Relaxed structures from a DFT study of interstitial N next to interstitial N in HfO2 (P21/c)

They can include metastable forms, forms that only their symmetry keeps from distorting, and reference structures, such as a clean host or a free molecule. Many lattices were held, and may come from another functional. Learned potentials proposed many of the starting structures, and made any amorphous part.

A supercell with the defect (48 Hf, 2 N and 96 O atoms, charge +1, net moment 1 μB), relaxed in HSE06:
146
Lattice="-4.2489 10.3633 -5.2169 4.2489 10.3633 5.2169 11.0918 -5.1816 -5.2374" pbc="T T T"
Hf 7.73 5.399 -8.945
O 6.175 6.532 -7.971
O 6.653 3.841 -7.738
O 6.645 9.05 -7.737
O 8.485 0.883 -7.068
O 3.402 6.085 -7.067
O 8.434 6.028 -7.034
O 8.491 11.232 -7.046
Hf 5.101 4.968 -6.777
Hf 5.065 10.161 -6.755
Hf 7.285 2.357 -6.32
Hf 2.188 7.539 -6.308
Hf 7.314 7.583 -6.339
O 3.923 8.605 -6.053
O 9.041 8.63 -6.054
O 9.018 -1.696 -6.033
O 8.989 3.447 -6.017
O 3.924 3.479 -6.03
O -1.247 8.63 -6.034
O 10.855 -3.918 -5.356
O 5.756 6.438 -5.358
O 10.83 11.605 -5.353
O 5.725 1.257 -5.335
O 10.853 1.254 -5.346
O 0.611 6.418 -5.327
O 10.848 6.426 -5.334
O 0.672 11.622 -5.292
O 5.748 11.657 -5.334
O 6.221 3.928 -5.118
O 0.999 9.045 -5.085
O 6.265 9.092 -5.142
N 3.216 10.768 -4.648
O 8.046 1.699 -4.458
O 2.984 6.8 -4.501
O 8.054 6.897 -4.449
O -2.18 12.088 -4.42
O 3.1 12.128 -4.432
O 8.04 12.084 -4.42
Hf 9.772 -2.351 -4.153
Hf 4.723 7.902 -4.219
Hf 9.755 7.989 -4.152
Hf 9.761 13.165 -4.151
Hf 4.65 2.811 -4.149
Hf 9.754 2.786 -4.133
Hf -0.542 7.923 -4.142
Hf -0.485 13.202 -4.147
Hf 4.833 13.304 -4.116
N 4.012 10.149 -3.807
Hf 6.864 0.225 -3.703
Hf 11.98 0.216 -3.709
Hf 1.761 5.392 -3.701
Hf 6.901 5.394 -3.715
Hf 11.98 5.387 -3.702
Hf 6.851 10.585 -3.688
Hf 11.959 10.556 -3.707
Hf 6.914 15.821 -3.698
Hf 1.398 10.465 -3.606
O 8.58 -0.863 -3.407
O 3.47 4.291 -3.396
O 8.592 4.299 -3.416
O -1.628 9.507 -3.417
O 8.57 9.488 -3.424
O 3.489 14.65 -3.41
O 8.605 14.688 -3.433
O 3.202 9.078 -3.29
O 10.429 1.33 -2.733
O 5.3 1.355 -2.713
O 0.197 6.506 -2.724
O 5.327 6.5 -2.749
O 10.421 6.521 -2.74
O 0.071 11.724 -2.682
O 10.409 11.69 -2.734
O 5.405 11.854 -2.682
O 5.313 16.911 -2.72
O 5.79 -1.306 -2.476
O 0.666 3.846 -2.5
O 10.893 3.843 -2.499
O 5.797 3.86 -2.516
O 5.739 9.027 -2.485
O 10.888 9.031 -2.516
O 0.679 14.202 -2.513
O 5.834 14.308 -2.491
O 0.578 9.004 -2.437
O 7.66 0.98 -1.885
O 2.466 11.216 -1.935
O 2.508 0.88 -1.806
O 2.522 6.093 -1.832
O 7.629 6.072 -1.837
O 12.731 6.07 -1.832
O 7.615 11.223 -1.801
O 2.498 16.41 -1.822
Hf 4.201 -0.231 -1.524
Hf -0.898 4.968 -1.535
Hf 4.214 4.982 -1.541
Hf 9.343 4.991 -1.544
Hf -0.983 10.14 -1.456
Hf 9.316 10.146 -1.537
Hf 4.22 10.182 -1.503
Hf -0.887 15.325 -1.531
Hf 4.209 15.331 -1.524
Hf 6.439 2.441 -1.153
Hf 1.321 2.379 -1.09
Hf 11.578 2.367 -1.108
Hf 6.442 7.557 -1.09
Hf 11.555 7.572 -1.102
Hf 1.322 12.731 -1.084
Hf 6.463 12.767 -1.076
Hf 1.297 17.912 -1.105
Hf 1.328 7.547 -1.046
O 3.043 3.482 -0.801
O 8.169 3.516 -0.779
O 13.279 3.457 -0.815
O 8.147 8.646 -0.803
O 3.04 13.811 -0.812
O 3.007 8.719 -0.741
O 4.876 6.441 -0.126
O 9.992 6.459 -0.122
O 4.863 11.607 -0.123
O 0.245 3.931 0.109
O 5.375 3.915 0.096
O 10.536 3.978 0.094
O 0.209 9.094 0.142
O 5.354 9.111 0.115
O 10.46 9.113 0.105
O 0.245 14.27 0.107
O 5.345 14.274 0.108
O 0.237 19.467 0.109
O 2.08 6.89 0.795
O 7.192 6.893 0.791
O 12.314 6.932 0.769
O 2.089 12.038 0.758
O 7.181 12.086 0.793
O 2.028 17.235 0.777
Hf 3.788 8.004 1.088
Hf 8.901 7.996 1.075
Hf 3.778 13.166 1.08
Hf 6.02 5.397 1.516
Hf 6.011 10.581 1.525
O 2.609 4.319 1.804
O 2.595 9.476 1.838
O 7.727 9.495 1.813
O 2.596 14.656 1.803
O 4.446 6.51 2.484
O 4.447 11.698 2.489
O 4.913 9.032 2.714
Hf 3.348 10.151 3.695
